Relaxed point defects in SrGeO3 (C2/c)

Each is one defect in a periodic cell, named by the atoms that it adds and removes. Nearby atoms may have rearranged, and its site needn't be the most stable one. Unless it was free, the lattice is the bulk crystal's, which may come from another functional.

O in place of one Sr atom (Ge18O55Sr17, charge +1, atomic moments summing to 0.8 μB), loosely relaxed in r2SCAN:
90
Lattice="-4.0967 0 10.4945 12.5624 0 -0.002 6.2812 10.9085 -0.001" pbc="T T T"
Sr 3.085 1.815 0.018
Sr 5.203 5.422 0.01
Sr 9.417 5.459 0.003
Sr 13.649 5.535 0.026
Sr 11.472 9.035 0.003
O 13.697 2.966 0.946
O 7.443 6.66 0.939
O 13.735 10.258 0.937
O 5.224 3.171 1.006
O 11.483 6.852 1.025
O 9.264 2.9 1.072
O 9.264 10.196 1.069
O 15.523 6.845 1.15
O 17.867 10.586 1.176
O 3.796 1.416 2.616
O 6.74 1.442 2.594
Ge 5.264 2.488 2.596
O 11.53 2.51 2.586
Ge 13.149 3.297 2.568
O 10.06 5.072 2.597
O 12.993 5.107 2.565
Ge 11.516 6.15 2.605
O 5.25 6.234 2.612
Ge 6.922 6.923 2.566
O 11.547 9.769 2.58
Ge 9.897 10.517 2.648
Ge 13.187 10.546 2.563
Ge 9.895 3.262 2.651
Ge 3.639 7.06 2.727
O 6.822 8.763 2.711
Ge 5.416 9.866 2.727
O 16.512 8.872 2.933
O 1.443 3.083 4.053
O 7.575 6.49 4.104
O 13.802 10.167 4.133
O 9.149 3.034 4.196
O 5.269 3.2 4.17
O 11.546 6.821 4.196
O 3.057 6.647 4.302
O 9.353 10.158 4.255
O 5.465 10.393 4.572
Sr 3.222 1.903 5.145
O -0.351 0.707 5.233
Sr 1.115 5.427 5.211
Sr 5.296 5.385 5.242
Sr 9.488 5.388 5.248
Sr 7.571 8.735 5.228
Sr 11.62 9.028 5.21
Sr 7.371 1.792 5.268
Sr 15.632 9.092 5.36
O 0.947 0.437 5.927
O 5.353 0.698 6.169
O 5.446 7.906 6.212
O 3.189 4.072 6.29
O 7.218 4.386 6.346
O 11.718 4.514 6.322
O 9.533 7.615 6.305
O 9.235 0.353 6.363
O 13.495 7.976 6.359
O 3.009 1.02 7.605
O 7.963 9.365 7.745
Ge 1.415 0.222 7.764
Ge 4.74 0.37 7.75
Ge 4.879 7.59 7.822
O 10.933 9.473 7.838
Ge 9.482 1.177 7.855
O -1.597 2.199 7.916
O 8.002 2.233 7.902
Ge 7.832 4.034 7.924
Ge 11.131 3.993 7.868
Ge 3.205 4.758 7.877
O 9.487 4.767 7.909
O 1.725 5.809 7.922
O 4.698 5.789 7.872
Ge 1.553 7.609 7.932
O 3.221 8.336 7.885
Ge 9.506 8.361 7.86
O 0.809 0.615 9.316
O 5.305 0.804 9.327
O -3.079 0.46 9.444
O 5.491 7.977 9.393
O 3.218 4.064 9.461
O -0.824 4.361 9.458
O 7.276 4.353 9.541
O 9.5 7.762 9.473
O 0.996 7.991 9.534
Sr 7.341 1.834 10.449
Sr 3.298 9.137 10.436
Sr 3.234 1.871 10.484
Sr 11.588 9.142 10.465

O in place of one Sr atom (Ge18O55Sr17, charge -1, atomic moments summing to 0.9 μB), loosely relaxed in r2SCAN:
90
Lattice="-4.0967 0 10.4945 12.5624 0 -0.002 6.2812 10.9085 -0.001" pbc="T T T"
Sr 7.336 1.856 0.022
Sr 5.187 5.401 0.044
Sr 9.403 5.441 0.021
Sr 13.661 5.484 0.036
Sr 11.457 9.045 0.013
O 13.696 2.972 0.944
O 17.782 10.388 0.915
O 7.441 6.629 0.994
O 11.455 6.855 1.004
O 13.766 10.207 0.991
O 9.247 2.93 1.075
O 5.196 3.193 1.078
O 9.233 10.142 1.075
O 15.53 6.798 1.183
O 12.966 5.127 2.547
Ge 5.351 9.781 2.505
O 3.736 1.399 2.628
O 6.685 1.414 2.606
Ge 5.204 2.467 2.65
O 11.504 2.579 2.556
Ge 13.149 3.306 2.57
O 10.021 5.115 2.602
Ge 11.493 6.164 2.592
Ge 6.926 6.925 2.621
O 11.513 9.759 2.581
Ge 9.859 10.507 2.643
Ge 13.152 10.527 2.583
Ge 9.85 3.295 2.669
O 5.243 6.233 2.659
O 6.785 8.749 2.688
Ge 3.62 7.033 2.764
O 16.468 8.859 2.968
O 0.619 0.576 3.601
O 1.492 3.169 4.021
O 5.706 10.876 3.959
O 9.068 3.093 4.185
O 5.247 3.162 4.224
O 7.535 6.572 4.193
O 11.537 6.857 4.174
O 13.747 10.147 4.161
O 3.029 6.64 4.34
O 9.344 10.137 4.26
Sr 1.062 5.377 5.209
Sr 5.281 5.351 5.245
Sr 11.55 9.035 5.238
Sr 2.962 1.776 5.254
Sr 7.361 1.799 5.281
Sr 9.457 5.433 5.269
Sr 7.455 9.035 5.366
Sr 15.537 9.082 5.394
O 5.333 0.672 6.205
O 5.363 8 6.198
O 1.004 0.516 6.346
O 3.174 4.008 6.317
O 11.665 4.61 6.334
O 9.443 7.701 6.309
O 9.231 0.334 6.353
O 7.187 4.375 6.376
O 13.443 7.956 6.37
Ge 4.833 0.357 7.835
Ge 9.502 1.154 7.838
O 4.672 5.798 7.817
Ge 4.834 7.6 7.805
O -1.62 2.229 7.935
O 8.008 2.211 7.909
Ge 7.826 4.008 7.941
Ge 11.127 4.019 7.853
Ge 3.195 4.729 7.882
O 9.459 4.769 7.937
O 1.702 5.76 7.894
Ge 1.503 7.55 7.932
O 3.161 8.304 7.891
Ge 9.515 8.358 7.907
O 10.969 9.447 7.862
Ge 1.537 0.295 7.957
O 3.184 1.09 7.978
O 8.028 9.382 8.016
O -3.032 0.436 9.429
O 5.505 0.686 9.397
O 5.459 7.966 9.375
O 3.231 4.096 9.493
O 7.243 4.325 9.548
O -0.825 4.37 9.455
O 9.614 7.664 9.483
O 0.97 7.888 9.547
O 0.967 0.644 9.564
Sr 3.283 9.122 10.394
Sr 11.579 9.102 10.424
Sr -1.011 1.824 10.481
Sr 7.388 1.824 10.485

O in place of one Sr atom (Ge18O55Sr17, charge -3, atomic moments summing to 0.7 μB), loosely relaxed in r2SCAN:
90
Lattice="-4.0967 0 10.4945 12.5624 0 -0.002 6.2812 10.9085 -0.001" pbc="T T T"
Sr 7.345 1.848 0.04
Sr 5.196 5.388 0.021
Sr 7.384 9.15 0
Sr 9.461 5.445 0.083
Sr 11.504 9.045 0.074
O 12.937 3.396 0.731
O 7.446 6.6 0.972
O 9.362 2.87 1.101
O 5.509 3.314 1.143
O 15.535 6.619 1.133
O 11.642 6.78 1.072
O 13.822 10.176 1.053
O 17.721 10.46 1.059
O 9.303 9.815 1.246
O 3.821 1.387 2.642
O 6.76 1.413 2.65
Ge 5.261 2.465 2.607
O 10.188 5.03 2.623
Ge 11.703 6.044 2.642
Ge 6.893 6.948 2.579
O 6.698 8.747 2.622
Ge 13.238 10.529 2.645
Ge 0.856 3.137 2.672
Ge 10.044 3.212 2.66
O 5.24 6.201 2.664
Ge 3.578 6.942 2.722
O 16.308 8.748 2.718
Ge 5.22 9.805 2.657
O 11.598 9.771 2.695
Ge 9.925 10.509 2.68
O 11.663 2.453 2.772
O 13.166 5.011 2.765
O 7.563 6.592 4.131
O 9.343 2.943 4.23
O 5.237 3.149 4.207
O 11.627 6.811 4.2
O 13.858 10.183 4.223
O 5.292 10.474 4.248
O 3.051 6.589 4.338
O 9.373 10.232 4.318
O 1.188 2.96 4.442
Sr 3.171 1.835 5.237
Sr 7.415 1.823 5.237
Sr 5.315 5.374 5.218
Sr 9.474 5.45 5.197
Sr 11.619 9.01 5.243
Sr 7.385 9.121 5.243
Sr -0.979 1.825 5.323
Sr 1.084 5.371 5.309
Sr 3.199 9.18 5.347
O 5.461 0.651 6.212
O 7.242 4.32 6.191
O 11.632 4.317 6.218
O 5.459 7.956 6.228
O 9.516 0.501 6.299
O 3.27 4.034 6.321
O 9.498 7.673 6.26
O 0.846 0.633 6.416
O 13.517 7.987 6.392
Ge 4.837 0.324 7.797
O 3.193 1.075 7.755
O 7.943 2.2 7.755
O -1.644 2.252 7.849
Ge 7.81 4.004 7.815
O 9.418 4.828 7.752
O 4.747 5.808 7.826
Ge 4.918 7.602 7.841
Ge 9.492 8.376 7.841
O 8.002 9.395 7.808
O 10.979 9.423 7.807
Ge 9.464 1.192 7.913
Ge 11.066 4.047 7.86
Ge 3.286 4.748 7.892
O 1.811 5.799 7.886
Ge 1.603 7.596 7.946
O 3.26 8.336 7.884
Ge 1.546 0.302 7.962
O -0.775 4.847 9.192
O -3.416 0.197 9.268
O 7.032 4.432 9.281
O 5.381 0.648 9.406
O 5.537 7.951 9.417
O 3.305 4.068 9.479
O 9.527 7.777 9.461
O 1.191 0.543 9.631
O 1.045 7.922 9.557
O 9.514 3.05 9.982
Sr 7.361 1.724 10.366
Sr 9.59 5.521 10.392
Sr 11.617 9.069 10.484

O in place of one Ge atom (Ge17O55Sr18, charge -2), relaxed in r2SCAN:
90
Lattice="-4.0967 0 10.4945 12.5624 0 -0.002 6.2812 10.9085 -0.001" pbc="T T T"
Sr 15.697 9.08 0.005
Sr 11.455 1.827 0.079
Sr 11.499 8.975 0.117
Sr 9.476 5.504 0.242
Sr 13.578 5.482 0.275
O 13.674 2.747 0.922
O 7.38 6.661 0.937
O 5.232 3.201 1.029
O 15.623 6.645 1.034
O 13.728 10.217 0.978
O 17.792 10.47 1.037
O 9.297 2.673 1.099
O 9.222 10.203 1.103
O 11.554 6.778 1.375
O 3.746 1.502 2.625
O 6.734 1.479 2.614
Ge 5.246 2.525 2.62
O 11.529 2.845 2.621
Ge 13.323 3.228 2.587
O 9.365 5.031 2.607
O 5.249 6.135 2.626
Ge 6.899 6.911 2.591
O 12.236 7.208 2.602
O 6.722 8.731 2.611
O 16.328 8.731 2.626
Ge 5.243 9.773 2.624
O 11.503 9.92 2.621
Ge 13.183 10.585 2.586
Ge 9.769 3.333 2.658
O 13.808 4.9 2.677
Ge 3.598 6.91 2.661
Ge 9.837 10.613 2.664
O 11.577 6.819 3.861
O 1.184 2.457 4.101
O 13.801 10.189 4.15
O 5.274 3.201 4.212
O 7.439 6.652 4.218
O 5.247 10.451 4.216
O 9.364 2.815 4.3
O 3.124 6.675 4.319
O 9.318 10.235 4.28
Sr 9.496 5.506 5.002
Sr 13.584 5.541 4.999
Sr 11.57 9.004 5.142
Sr 11.581 1.808 5.161
Sr 7.348 9.096 5.247
Sr 3.131 1.829 5.286
Sr 7.368 1.843 5.275
Sr 5.301 5.426 5.258
Sr 15.731 9.146 5.257
O 5.403 0.612 6.208
O 11.72 4.398 6.195
O 9.363 0.434 6.3
O 3.175 4.058 6.282
O 9.523 7.669 6.256
O 5.432 7.975 6.287
O 13.492 7.969 6.289
O 0.869 0.62 6.393
O 7.18 4.321 6.355
Ge 4.853 0.273 7.82
O -1.617 2.227 7.782
Ge 11.127 4.042 7.794
O 9.491 4.801 7.829
O 4.671 5.803 7.845
Ge 1.537 0.252 7.941
O 3.19 1.015 7.871
Ge 9.477 1.164 7.861
Ge 7.852 4.052 7.931
Ge 3.19 4.756 7.865
O 1.716 5.813 7.893
Ge 1.547 7.609 7.872
Ge 4.86 7.597 7.882
Ge 9.495 8.305 7.871
O 3.206 8.354 7.883
O 8.011 9.357 7.886
O 10.966 9.377 7.863
O 8.015 2.235 7.958
O -2.972 0.405 9.408
O 5.493 0.65 9.378
O 3.203 4.054 9.446
O -0.788 4.312 9.382
O 7.287 4.424 9.535
O 9.486 7.648 9.475
O 5.489 7.935 9.464
O 0.97 7.978 9.466
O 1 0.58 9.559
Sr -0.974 1.821 10.447
Sr 3.27 1.838 10.471
Sr 1.092 5.424 10.484
Sr 3.221 9.145 10.486

O in place of one Ge atom (Ge17O55Sr18, charge -4), loosely relaxed in r2SCAN:
90
Lattice="-4.0967 0 10.4945 12.5624 0 -0.002 6.2812 10.9085 -0.001" pbc="T T T"
Sr 7.352 1.885 0.013
Sr 5.216 5.43 0.01
Sr 15.727 9.046 0.031
Sr 7.351 9.118 -0.001
Sr 11.469 9.023 0.09
Sr 11.586 1.829 0.168
Sr 9.429 5.415 0.183
Sr 13.616 5.374 0.204
O 13.654 2.99 0.856
O 7.434 6.62 0.996
O 13.757 10.21 0.997
O 17.818 10.349 1.002
O 5.219 3.221 1.064
O 15.653 6.594 1.076
O 11.338 6.862 1.057
O 9.237 10.174 1.139
O 9.021 3.111 1.17
O 6.722 1.451 2.6
O 11.18 1.985 2.611
Ge 5.25 2.516 2.64
Ge 6.889 6.937 2.616
O 6.736 8.735 2.649
Ge 5.245 9.804 2.648
O 11.534 9.833 2.642
Ge 13.191 10.565 2.601
O 3.781 1.457 2.653
Ge 9.892 3.149 2.701
O 10.32 4.931 2.677
O 13.289 5.625 2.676
O 5.259 6.163 2.664
Ge 11.646 6.196 2.66
Ge 3.588 6.914 2.707
O 16.32 8.736 2.661
Ge 9.874 10.57 2.691
O 5.308 3.212 4.214
O 7.535 6.57 4.177
O 11.249 7.005 4.158
O 13.815 10.203 4.166
O 9.193 3.077 4.318
O 9.321 10.227 4.298
O 5.302 10.37 4.278
O 3.149 6.617 4.36
O 1.191 2.907 4.624
Sr -0.815 1.868 5.08
Sr 1.164 5.141 5.066
Sr 9.498 5.48 5.214
Sr 3.048 1.87 5.268
Sr 7.382 1.855 5.321
Sr 5.357 5.407 5.295
Sr 7.378 9.074 5.283
Sr 11.55 9.055 5.276
Sr 15.723 9.155 5.294
O 11.64 4.489 6.249
O 9.372 0.406 6.318
O 5.426 0.638 6.283
O 3.411 4.059 6.343
O 5.465 7.924 6.285
O 0.887 0.48 6.4
O 7.173 4.325 6.414
O 9.422 7.741 6.352
O 13.487 8.139 6.368
O -1.574 2.212 7.705
O 7.988 2.166 7.833
Ge 11.098 4.028 7.835
O 9.455 4.81 7.832
O 1.771 5.824 7.792
Ge 4.854 0.345 7.891
O 3.177 1.06 7.92
Ge 9.508 1.171 7.873
Ge 3.253 4.785 7.893
Ge 1.561 7.612 7.875
Ge 4.874 7.637 7.891
O 3.215 8.356 7.864
O 10.954 9.441 7.945
Ge 1.531 0.279 7.983
Ge 7.853 3.974 7.985
O 4.715 5.848 7.989
Ge 9.496 8.346 7.968
O 8.015 9.386 8.076
O -0.648 4.374 9.324
O -2.942 0.299 9.366
O 5.454 8.09 9.448
O 5.471 0.725 9.462
O 3.155 4.086 9.469
O 7.107 4.356 9.496
O 9.583 7.639 9.54
O 1.012 7.903 9.502
O 0.978 0.682 9.579
O 9.517 3.031 9.851
Sr -1.024 1.887 10.48

O in place of one Ge atom (Ge17O55Sr18, charge -1, atomic moments summing to 0.9 μB), loosely relaxed in r2SCAN:
90
Lattice="-4.0967 0 10.4945 12.5624 0 -0.002 6.2812 10.9085 -0.001" pbc="T T T"
Sr 15.705 9.079 0.004
Sr 11.475 1.8 0.08
Sr 13.666 5.425 0.141
Sr 9.38 5.362 0.201
O 7.389 6.617 0.947
O 13.707 2.798 0.953
O 5.23 3.188 1.032
O 15.607 6.627 1.042
O 13.726 10.217 0.972
O 17.781 10.446 1.033
O 9.293 2.754 1.088
O 9.254 10.199 1.081
O 11.45 6.999 1.455
O 3.76 1.469 2.632
O 6.734 1.463 2.617
Ge 5.248 2.511 2.623
O 11.537 2.662 2.624
Ge 13.251 3.309 2.581
O 13.485 5.037 2.61
O 9.641 5.057 2.631
O 5.243 6.134 2.623
Ge 6.889 6.908 2.586
O 12.17 7.162 2.617
O 6.727 8.722 2.599
Ge 5.246 9.767 2.625
O 11.523 9.86 2.622
Ge 13.187 10.57 2.587
Ge 9.831 3.324 2.665
Ge 3.597 6.909 2.662
O 16.326 8.724 2.65
Ge 9.862 10.574 2.656
O 11.48 6.997 3.794
O 1.207 2.748 4.17
O 5.271 3.192 4.212
O 7.442 6.618 4.201
O 13.801 10.184 4.157
O 5.277 10.445 4.216
O 9.357 2.818 4.291
O 3.1 6.622 4.303
O 9.325 10.228 4.272
Sr 1.133 5.339 5.074
Sr 9.408 5.44 5.07
Sr -0.977 1.798 5.168
Sr 7.357 9.079 5.237
Sr 3.13 1.829 5.257
Sr 7.381 1.822 5.269
Sr 5.308 5.416 5.252
Sr 11.6 9.102 5.253
Sr 15.732 9.127 5.27
O 5.414 0.614 6.226
O 11.684 4.406 6.191
O 9.379 0.425 6.307
O 0.912 0.659 6.342
O 3.163 4.051 6.288
O 7.214 4.332 6.347
O 9.545 7.658 6.257
O 13.493 7.943 6.293
O 5.438 7.953 6.28
Ge 4.852 0.298 7.842
O -1.611 2.221 7.784
Ge 11.122 4.034 7.796
O 4.689 5.779 7.84
Ge 1.555 0.291 7.899
O 3.202 1.059 7.872
Ge 9.479 1.158 7.868
Ge 7.841 4.038 7.939
Ge 3.204 4.744 7.876
O 9.483 4.788 7.874
O 1.721 5.787 7.899
Ge 1.548 7.586 7.875
Ge 4.87 7.577 7.878
O 3.211 8.326 7.884
Ge 9.492 8.312 7.864
O 8.022 9.391 7.851
O 10.956 9.398 7.878
O 8.01 2.224 7.952
O -2.983 0.419 9.427
O 5.489 0.662 9.402
O -0.806 4.326 9.388
O 0.99 0.602 9.515
O 3.238 4.054 9.463
O 7.281 4.408 9.545
O 9.448 7.653 9.468
O 5.496 7.915 9.46
O 0.973 7.953 9.472
Sr -0.975 1.813 10.465
Sr 3.277 1.834 10.488
Sr 1.093 5.415 10.491
Sr 3.232 9.129 10.478
Sr 7.372 9.099 10.487

O in place of one Ge atom (Ge17O55Sr18, charge +1, atomic moments summing to 0.8 μB), loosely relaxed in r2SCAN:
90
Lattice="-4.0967 0 10.4945 12.5624 0 -0.002 6.2812 10.9085 -0.001" pbc="T T T"
Sr 11.49 1.793 0.01
Sr 5.206 5.417 0.005
Sr 15.706 9.099 0.007
O 13.759 2.941 0.961
O 5.228 3.186 1.028
O 7.438 6.598 0.957
O 13.729 10.225 0.964
O 17.791 10.484 1.037
O 9.25 2.901 1.077
O 15.568 6.579 1.071
O 9.272 10.202 1.074
O 11.474 6.899 1.482
O 3.767 1.463 2.63
O 6.745 1.463 2.609
Ge 5.256 2.508 2.62
O 11.535 2.751 2.616
Ge 13.247 3.322 2.575
O 9.68 5.142 2.63
O 13.363 5.156 2.602
O 5.254 6.159 2.618
O 11.508 6.198 2.622
Ge 6.899 6.925 2.576
O 6.734 8.732 2.601
O 16.336 8.731 2.634
Ge 5.254 9.782 2.619
O 11.536 9.828 2.62
Ge 13.191 10.565 2.582
Ge 9.819 3.312 2.66
Ge 3.609 6.924 2.661
Ge 9.881 10.565 2.655
O 11.516 6.887 3.775
O 1.258 2.914 4.158
O 5.281 3.184 4.214
O 7.499 6.582 4.165
O 13.8 10.199 4.162
O 5.278 10.483 4.201
O 9.317 2.927 4.276
O 3.068 6.595 4.278
O 9.34 10.227 4.272
Sr -0.983 1.793 5.227
Sr 5.302 5.417 5.233
Sr 7.364 9.097 5.228
Sr 11.601 9.128 5.244
Sr 3.174 1.831 5.252
Sr 7.355 1.807 5.266
Sr 1.177 5.38 5.255
Sr 9.343 5.448 5.265
Sr 15.729 9.133 5.258
O 5.415 0.615 6.234
O 11.675 4.384 6.176
O 5.429 7.947 6.245
O 9.425 0.454 6.287
O 0.934 0.708 6.313
O 3.171 4.058 6.28
O 9.556 7.679 6.27
O 13.465 7.916 6.298
O 7.211 4.352 6.358
O -1.592 2.207 7.805
Ge 11.142 4.012 7.79
Ge 4.867 7.599 7.849
O 8.012 9.426 7.827
Ge 1.559 0.325 7.877
Ge 4.851 0.321 7.853
O 3.206 1.09 7.867
Ge 9.487 1.154 7.867
O 8.005 2.208 7.927
Ge 7.833 4.013 7.939
Ge 3.206 4.746 7.866
O 9.488 4.76 7.864
O 1.724 5.791 7.876
O 4.688 5.792 7.857
Ge 1.543 7.598 7.884
O 3.205 8.344 7.867
Ge 9.484 8.362 7.865
O 10.958 9.422 7.904
O 5.481 0.702 9.415
O -0.798 4.35 9.374
O 5.506 7.92 9.432
O -3.014 0.458 9.45
O 0.991 0.619 9.495
O 3.241 4.057 9.453
O 9.41 7.678 9.46
O 0.979 7.946 9.487
O 7.302 4.387 9.553
Sr -0.943 1.811 10.47
Sr 3.237 1.829 10.478
Sr 5.234 5.38 10.479
Sr 9.634 5.445 10.459
Sr 3.246 9.134 10.474
Sr 7.368 9.132 10.486

Sr in place of one O atom (Ge18O53Sr19, charge +2), loosely relaxed in r2SCAN:
90
Lattice="-4.0967 0 10.4945 12.5624 0 -0.002 6.2812 10.9085 -0.001" pbc="T T T"
Sr 13.541 5.506 0.013
Sr 7.426 1.806 0.059
Sr 5.112 5.431 0.056
Sr 9.446 5.519 0.061
Sr 11.489 9.034 0.074
Sr 3.088 1.73 0.216
O 7.381 6.52 0.896
O 13.721 3.021 0.968
O 5.247 3.184 1.041
O 13.707 10.229 0.989
O 17.799 10.49 1.004
O 9.265 2.99 1.054
O 15.51 6.504 1.067
O 11.495 6.843 1.084
O 9.284 10.169 1.136
Ge 6.871 6.892 2.511
O 6.734 8.696 2.515
O 6.768 1.453 2.631
Ge 5.296 2.509 2.632
O 11.521 2.566 2.592
Ge 9.865 3.316 2.641
Ge 13.18 3.315 2.59
O 10.019 5.123 2.646
O 5.211 6.161 2.607
Ge 3.555 6.916 2.643
O 16.307 8.716 2.558
Ge 5.246 9.736 2.562
Ge 13.201 10.549 2.623
O 3.832 1.418 2.673
O 12.996 5.118 2.653
Ge 11.509 6.154 2.672
O 11.557 9.765 2.69
Ge 9.909 10.518 2.712
O 1.257 2.915 4.149
O 7.499 6.561 4.096
O 5.28 3.202 4.217
O 13.84 10.22 4.194
O 5.299 10.358 4.176
O 9.319 2.967 4.252
O 3.021 6.61 4.268
O 11.527 6.79 4.281
O 9.319 10.233 4.32
Sr 11.541 1.691 5.033
Sr 7.38 8.968 5.144
Sr 3.234 1.847 5.183
Sr 5.311 5.452 5.169
Sr 9.359 5.472 5.236
Sr 13.6 5.527 5.214
Sr 7.378 1.811 5.27
Sr 11.594 9.044 5.273
Sr 15.75 9.185 5.293
O 5.403 0.668 6.223
O 5.418 7.957 6.219
O 9.593 0.574 6.321
O 7.183 4.394 6.312
O 9.43 7.672 6.272
O 13.5 7.955 6.339
O 11.81 3.911 6.406
O 3.069 4.046 6.361
O 0.832 0.905 6.468
Ge 4.843 0.328 7.828
O 3.16 1.03 7.84
Ge 10.801 3.584 7.838
Ge 4.9 7.68 7.846
O 7.92 9.349 7.846
O 10.914 9.432 7.845
Ge 1.54 0.201 7.894
Ge 9.574 1.401 7.859
O 7.912 2.211 7.879
Sr 1.15 3.04 7.868
Ge 7.747 4.027 7.904
O 9.439 4.774 7.877
Ge 3.322 4.877 7.875
O 1.759 5.819 7.914
O 4.798 5.84 7.889
Ge 1.552 7.634 7.923
Ge 9.466 8.34 7.86
O 3.217 8.36 7.88
O -0.735 3.878 9.264
O 3.094 3.957 9.333
O -2.911 0.593 9.408
O 5.437 0.685 9.412
O 0.94 0.821 9.414
O 5.487 8.018 9.431
O 7.24 4.363 9.527
O 9.47 7.713 9.467
O 0.978 7.956 9.524
Sr 3.252 9.216 10.432
Sr 7.373 1.802 10.474
Sr 11.576 9.098 10.478

Sr in place of one O atom (Ge18O53Sr19, charge +4), loosely relaxed in r2SCAN:
90
Lattice="-4.0967 0 10.4945 12.5624 0 -0.002 6.2812 10.9085 -0.001" pbc="T T T"
Sr 11.506 9.036 0.021
Sr 7.381 9.094 0.049
O 7.489 6.524 0.994
O 13.738 10.255 0.988
O 17.816 10.484 1.04
O 9.235 2.897 1.061
O 1.432 3.126 1.108
O 11.794 6.733 1.119
O 9.291 10.205 1.101
O 5.022 3.262 1.16
O 15.483 6.393 1.224
Ge 12.732 3.427 2.184
O 11.465 2.358 2.615
Sr 3.163 4.326 2.645
O 10.215 4.987 2.588
O 5.202 6.223 2.614
Ge 6.903 6.892 2.582
O 6.7 8.695 2.614
O 16.261 8.861 2.616
Ge 5.275 9.82 2.628
Ge 13.222 10.527 2.615
O 3.742 1.453 2.703
O 6.799 1.466 2.66
Ge 5.306 2.4 2.652
Ge 9.742 3.239 2.66
Ge 11.579 6.171 2.72
Ge 3.612 7.108 2.667
O 11.548 9.826 2.658
Ge 9.876 10.531 2.694
O 13.032 4.903 3.041
O 5.05 3.319 4.112
O 2.983 6.484 4.176
O 7.517 6.503 4.15
O 13.824 10.212 4.201
O 5.289 10.462 4.228
O 9.303 2.923 4.286
O 11.543 6.852 4.285
O 9.326 10.236 4.311
Sr 7.364 9.035 5.221
Sr 7.412 1.744 5.331
Sr 5.405 5.472 5.311
Sr 9.414 5.469 5.3
Sr 11.59 9.095 5.256
Sr 15.728 9.14 5.328
Sr 11.409 1.671 5.362
Sr 3.258 1.764 5.387
Sr 13.528 5.741 5.496
O 5.39 0.728 6.219
O 2.993 4.086 6.192
O 11.738 4.201 6.2
O 5.385 7.928 6.233
O 9.445 0.421 6.344
O 0.951 0.869 6.285
O 9.433 7.681 6.271
O 7.205 4.279 6.387
O 13.525 8.081 6.423
Ge 4.823 0.33 7.814
Ge 11.183 3.928 7.829
Ge 3.158 4.738 7.8
O 9.518 4.676 7.825
O 4.656 5.765 7.806
Ge 9.441 8.455 7.809
O 10.96 9.45 7.781
O 7.96 9.5 7.762
Ge 1.523 0.388 7.852
O 3.195 1.111 7.854
Ge 9.468 1.089 7.941
O -1.602 2.125 7.911
O 7.976 2.12 7.91
Ge 7.864 3.932 7.947
O 1.746 5.887 7.919
Ge 4.876 7.58 7.86
Ge 1.592 7.703 7.998
O 3.258 8.41 7.963
O 5.391 0.639 9.416
O 3.201 4.023 9.38
O -0.782 4.348 9.401
O 5.557 7.838 9.43
O 9.478 7.858 9.433
O -3.081 0.442 9.542
O 1.02 0.654 9.495
O 7.403 4.245 9.61
O 1.009 7.964 9.609
Sr 9.592 5.658 10.218
Sr 7.26 1.638 10.361
Sr -0.938 1.658 10.422
Sr 3.23 1.808 10.424
Sr 1.212 5.421 10.414
Sr 5.323 5.397 10.429
Sr 11.586 9.161 10.444

Sr in place of one O atom (Ge18O53Sr19, charge +3, atomic moments summing to 0.8 μB), loosely relaxed in r2SCAN:
90
Lattice="-4.0967 0 10.4945 12.5624 0 -0.002 6.2812 10.9085 -0.001" pbc="T T T"
Sr 11.428 1.819 0.033
Sr 7.429 1.8 0.059
Sr 5.151 5.444 0.067
Sr 9.437 5.522 0.069
Sr 13.508 5.538 0.06
Sr 11.491 9.036 0.08
Sr 3.114 1.716 0.262
O 7.383 6.535 0.902
O 13.729 3.027 0.963
O 5.229 3.182 1.03
O 15.522 6.49 1.048
O 13.714 10.23 0.99
O 17.823 10.49 0.996
O 9.262 2.99 1.065
O 11.485 6.844 1.092
O 9.286 10.168 1.151
Ge 6.869 6.893 2.521
O 6.74 8.694 2.522
O 16.314 8.712 2.538
O 6.767 1.458 2.624
Ge 5.295 2.513 2.624
O 11.526 2.583 2.581
Ge 13.189 3.326 2.584
O 5.215 6.153 2.6
Ge 3.562 6.913 2.62
Ge 5.252 9.734 2.552
Ge 13.209 10.551 2.624
O 3.841 1.412 2.689
Ge 9.863 3.323 2.651
O 10.009 5.13 2.651
O 12.996 5.129 2.651
Ge 11.501 6.159 2.681
O 11.567 9.763 2.7
Ge 9.916 10.509 2.728
O 7.484 6.557 4.108
O 1.253 2.927 4.15
O 5.289 3.212 4.207
O 3.027 6.623 4.25
O 13.856 10.242 4.198
O 5.288 10.347 4.17
O 9.335 2.967 4.266
O 11.525 6.78 4.295
O 9.325 10.232 4.335
Sr -0.976 1.676 4.986
Sr 7.381 8.963 5.15
Sr 7.345 1.843 5.213
Sr 3.243 1.85 5.182
Sr 5.295 5.457 5.165
Sr 9.339 5.489 5.202
Sr 13.63 5.547 5.192
Sr 15.751 9.134 5.247
Sr 11.598 9.043 5.28
O 5.417 0.684 6.228
O 5.408 7.955 6.214
O 9.642 0.594 6.299
O 7.17 4.37 6.309
O 9.435 7.655 6.281
O 13.514 7.952 6.33
O 11.781 3.874 6.388
O 3.064 4.051 6.361
O 0.813 0.91 6.485
Ge 4.838 0.334 7.823
O 3.151 1.025 7.831
Ge 10.817 3.715 7.836
Ge 4.899 7.688 7.845
O 7.915 9.338 7.839
O 10.91 9.438 7.843
Ge 1.535 0.187 7.898
Ge 9.481 1.287 7.863
O 7.93 2.209 7.883
Sr 1.181 3.01 7.869
Ge 7.702 4.032 7.907
O 9.405 4.783 7.882
Ge 3.317 4.883 7.875
O 1.748 5.819 7.912
O 4.793 5.846 7.891
Ge 1.554 7.64 7.92
Ge 9.467 8.339 7.861
O 3.216 8.377 7.878
O -0.755 3.83 9.271
O 3.089 3.961 9.333
O -2.864 0.601 9.426
O 5.445 0.699 9.402
O 0.943 0.815 9.418
O 5.481 8.021 9.434
O 7.225 4.343 9.533
O 9.472 7.708 9.466
O 0.988 7.954 9.526
Sr 11.579 9.101 10.465
Sr 3.274 9.157 10.468
